Relaxed point defects in Sc2Mo3O12 (Pbcn)

Each is one defect in a periodic cell, named by the atoms that it adds and removes. Nearby atoms may have rearranged, and its site needn't be the most stable one. Unless it was free, the lattice is the bulk crystal's, which may come from another functional.

One interstitial Zn atom (Mo12O48Sc8Zn, charge +2), loosely relaxed in r2SCAN:
69
Lattice="0 9.5919 0 0 0 9.6859 13.2955 0 0" pbc="T T T"
O 9.823 7.919 0.033
O 10.245 3.038 0.146
Sc 5.083 7.156 0.201
O 3.709 1.709 0.349
Sc 1.556 2.387 0.356
O 7.005 7.894 0.574
O 13.048 3.217 0.84
O 8.518 0.738 0.904
O 11.378 5.56 0.91
Mo 8.561 8.572 1.057
O 7.53 3.562 1.247
Mo 11.425 3.833 1.197
O 12.468 8.337 1.246
O 5.467 5.504 1.47
O 1.209 0.764 1.628
O 4.419 8.154 1.971
Zn 4.115 2.07 2.226
O 2.5 3.223 2.195
Mo 6.526 4.449 2.369
Mo 13.291 9.34 2.428
O 8.849 8.117 2.737
O 11.054 3.513 2.881
O 12.124 0.793 3.236
O 5.44 3.251 3.237
O 7.505 5.42 3.443
O 0.825 8.325 3.599
Mo 4.682 8.602 3.635
O 4.487 0.849 3.713
Mo 1.924 3.776 3.834
O 1.906 5.517 3.915
O 0.339 3.143 4.143
O 6.27 8.082 4.129
Sc 8.246 7.169 4.476
Sc 11.675 2.376 4.553
O 3.502 7.846 4.667
O 10.113 6.438 4.877
O 9.736 1.75 4.956
O 3.075 3.11 4.977
Sc 1.545 7.182 5.174
Sc 5.031 2.395 5.255
O 6.89 1.546 5.489
O 12.917 6.473 5.505
O 8.588 8.831 5.669
O 11.414 4.036 5.78
Mo 8.514 0.967 5.943
Mo 11.357 5.787 5.95
O 12.534 1.269 6.114
O 5.646 4.086 6.163
O 7.599 6.17 6.189
O 1.256 8.818 6.438
O 2.208 6.029 6.808
O 4.316 1.549 7.051
Mo 6.72 5.053 7.2
Mo 0.112 0.273 7.27
O 8.831 1.289 7.645
O 11.025 6.194 7.628
O 7.837 3.989 8.046
O 12.257 8.851 8.116
O 5.745 5.966 8.345
O 1.019 1.281 8.426
Mo 1.936 5.757 8.528
Mo 4.771 1.06 8.677
O 4.798 8.913 8.75
O 2.069 4.031 8.907
O 6.354 1.666 9.007
O 0.345 6.354 8.957
Sc 8.372 2.4 9.345
Sc 11.734 7.202 9.332
O 3.144 6.625 9.475

One interstitial Zn atom (Mo12O48Sc8Zn, charge +1, atomic moments summing to 0.9 μB), loosely relaxed in r2SCAN:
69
Lattice="0 9.5919 0 0 0 9.6859 13.2955 0 0" pbc="T T T"
O 3.528 1.571 0.082
O 9.837 7.943 0.132
O 10.137 3.108 0.169
Sc 1.534 2.415 0.274
Sc 5.049 7.291 0.398
O 12.965 3.079 0.798
O 7.029 7.905 0.763
O 8.477 0.789 0.889
O 11.453 5.546 0.913
O 7.328 3.637 1.192
Mo 11.39 3.811 1.182
O 12.575 8.369 1.164
Mo 8.58 8.639 1.161
O 1.441 0.677 1.657
O 5.35 5.716 1.731
O 4.323 8.656 1.898
Zn 3.477 0.975 1.998
O 2.477 3.092 2.125
Mo 6.541 4.613 2.432
Mo 0.082 9.32 2.391
O 8.96 8.293 2.843
O 11.033 3.501 2.871
O 12.21 0.812 3.122
O 7.745 5.576 3.273
O 5.702 3.554 3.566
O 0.762 8.271 3.605
O 4.399 0.894 3.73
Mo 1.949 3.729 3.728
O 1.874 5.485 3.798
Mo 4.734 8.588 3.754
O 6.402 8.113 4.026
O 0.361 3.09 4.087
Sc 11.694 2.358 4.511
Sc 8.236 7.209 4.525
O 3.477 7.768 4.677
O 9.781 1.698 4.936
O 3.078 3.161 4.934
O 10.116 6.435 4.968
Sc 5.018 2.389 5.149
Sc 1.589 7.092 5.15
O 6.923 1.563 5.474
O 12.931 6.411 5.543
O 11.421 3.987 5.766
O 8.585 8.837 5.792
Mo 8.527 0.99 5.961
O 12.531 1.193 6.026
Mo 11.368 5.735 5.987
O 7.36 6.154 6.112
O 1.224 8.746 6.437
O 5.495 3.986 6.465
O 2.266 6.048 6.831
O 4.282 1.363 6.868
Mo 0.057 0.205 7.226
Mo 6.6 5.089 7.292
O 8.823 1.412 7.645
O 11.037 6.097 7.681
O 12.162 8.793 8.032
O 7.843 4.116 8.08
O 0.885 1.234 8.419
Mo 4.737 1.006 8.52
O 5.737 6.032 8.51
Mo 1.951 5.824 8.55
O 4.906 8.873 8.687
O 6.264 1.762 8.88
O 2.022 4.088 8.932
O 0.352 6.431 8.917
Sc 11.693 7.195 9.325
Sc 8.22 2.485 9.353
O 3.119 6.695 9.533

One interstitial Zn atom (Mo24O96Sc16Zn), relaxed in r2SCAN:
137
Lattice="0 9.5919 9.6859 0 9.5919 -9.6859 -13.2955 9.5919 0" pbc="T T T"
O -5.857 13.165 -8.461
O -7.851 15.204 -8.028
O -8.932 17.892 -7.672
Mo -6.65 14.173 -7.258
Mo -13.267 18.96 -7.255
O -2.269 13.085 -6.824
O -1.177 10.395 -6.489
O -5.444 15.2 -6.492
O -7.444 13.168 -6.054
O -12.491 17.945 -6.045
Mo -8.599 18.184 -5.96
O -11.488 15.121 -5.743
O -12.93 22.318 -5.592
O -7.024 17.527 -5.526
O -8.784 19.892 -5.533
Sc -1.573 11.995 -5.175
Sc -5.065 16.81 -5.193
O -10.146 12.688 -4.97
O -9.792 17.312 -5.007
O -3.487 11.306 -4.784
O -3.175 16.103 -4.689
Sc -8.243 12.023 -4.504
Sc -11.722 16.776 -4.499
O -0.375 6.49 -4.077
O -6.284 11.316 -4.125
O -4.78 8.868 -3.951
O -1.871 13.647 -3.931
O -4.779 18.449 -3.932
Mo -1.933 5.781 -3.676
Mo -4.719 10.615 -3.735
Mo -1.931 15.388 -3.667
O -0.794 10.832 -3.621
O -5.863 15.654 -3.637
O -7.857 13.622 -3.189
O -12.089 18.389 -3.182
O -11.018 15.678 -2.857
O -8.914 10.93 -2.84
O -8.964 20.561 -2.782
Mo -0.006 9.82 -2.416
Mo -6.65 14.653 -2.427
O -4.328 10.967 -2.057
O -2.278 6.087 -1.978
O -2.275 15.701 -1.967
O -5.441 13.63 -1.651
O -1.218 8.798 -1.649
Mo -8.542 10.603 -1.152
O -12.494 10.855 -1.21
Mo -11.363 15.373 -1.159
O -7.434 15.668 -1.223
O -12.515 20.422 -1.208
Mo -11.367 24.979 -1.166
Mo -8.581 20.207 -1.102
O -8.524 8.863 -0.902
O -11.419 13.634 -0.896
O -8.518 18.46 -0.886
O -11.429 23.237 -0.901
O -6.958 11.273 -0.761
O -12.922 16.079 -0.757
O -12.923 25.69 -0.761
O -7.02 20.911 -0.706
Sc -5.008 12.015 -0.384
Sc -1.574 7.183 -0.333
Sc -1.571 16.82 -0.332
Sc -5.06 21.615 -0.325
O -9.767 11.33 -0.115
O -10.12 16.096 -0.141
O -9.817 20.897 -0.055
O -10.122 25.692 -0.146
O -3.154 3.096 0.136
O -3.162 12.785 0.122
O -3.473 17.504 0.141
O -3.504 7.716 0.176
Sc -11.684 11.984 0.349
Sc -8.232 16.8 0.336
Sc -11.728 21.586 0.342
Sc -8.233 7.22 0.355
O -6.271 7.937 0.682
O -4.502 10.3 0.692
O -0.348 3.073 0.768
O -0.369 12.724 0.762
O -6.278 17.502 0.758
O -1.811 5.528 0.909
O -1.827 15.192 0.947
O -4.784 19.952 0.908
Mo -4.697 8.593 1.123
Mo -1.902 3.792 1.166
O -0.803 8.352 1.213
O -5.861 13.09 1.248
Mo -1.917 13.448 1.175
O -0.758 17.964 1.213
Mo -4.721 18.211 1.164
O -7.843 15.177 1.635
O -12.049 10.388 1.67
O -12.117 19.986 1.657
O -11.014 13.113 1.99
O -8.927 17.894 1.99
O -11.032 22.676 1.99
Mo -0.027 9.368 2.423
Zn -6.669 10.738 2.401
Mo -6.646 14.156 2.423
O -4.369 8.305 2.836
O -2.291 13.107 2.862
O -4.372 17.889 2.862
O -1.246 10.387 3.183
O -5.452 15.174 3.217
O -7.432 13.083 3.592
O -12.534 17.965 3.64
Mo -11.382 13.449 3.68
Mo -8.577 18.21 3.688
Mo -11.397 22.977 3.686
O -11.471 15.192 3.91
O -8.517 19.949 3.951
O -7.019 17.501 4.094
O -12.951 22.258 4.082
Sc -1.61 11.982 4.503
Sc -5.066 16.798 4.515
O -10.133 12.786 4.73
O -9.823 17.5 4.71
O -3.517 11.319 4.981
O -3.177 16.094 4.992
Sc -8.284 12.015 5.229
Sc -11.725 16.819 5.186
O -0.375 6.508 5.614
O -6.331 11.277 5.598
O -1.875 13.634 5.745
Mo -4.756 10.596 6.005
O -0.791 10.858 6.063
O -5.864 15.668 6.074
O -7.857 13.632 6.496
O -12.088 18.417 6.502
O -11.02 15.699 6.82
Mo -6.651 14.652 7.276
Mo -13.293 19.446 7.27
O -4.407 10.916 7.699
O -1.205 8.829 8.039
O -5.446 13.621 8.041
O -7.443 15.654 8.482
